Relaxed structures from a DFT study of gaseous GeF2Br; name: bromodifluorogermyl radical

They can include metastable forms and fragments. An ion may have rearranged or come apart. Learned potentials proposed many of the starting structures.

The neutral form of GeF2Br (1 Br, 2 F and 1 Ge atoms, doublet), relaxed in ωB97X-D3(BJ):
4
pbc="F F F"
Ge -0.322 0.027 0.435
F 1.095 0.926 0.857
F -1.094 0.998 -0.77
Br 0.321 -1.951 -0.522

The cation of GeF2Br (1 Br, 2 F and 1 Ge atoms, charge +1, singlet), relaxed in ωB97X-D3(BJ):
4
pbc="F F F"
Ge -0.01 0.072 0.021
F 0.941 0.842 1.15
F -1.201 1.065 -0.585
Br 0.27 -1.979 -0.587

The anion of GeF2Br (1 Br, 2 F and 1 Ge atoms, charge -1, singlet), relaxed in ωB97X-D3(BJ):
4
pbc="F F F"
Ge -0.467 0.005 0.652
F 1.134 0.819 0.842
F -1.022 1.055 -0.709
Br 0.355 -1.878 -0.786
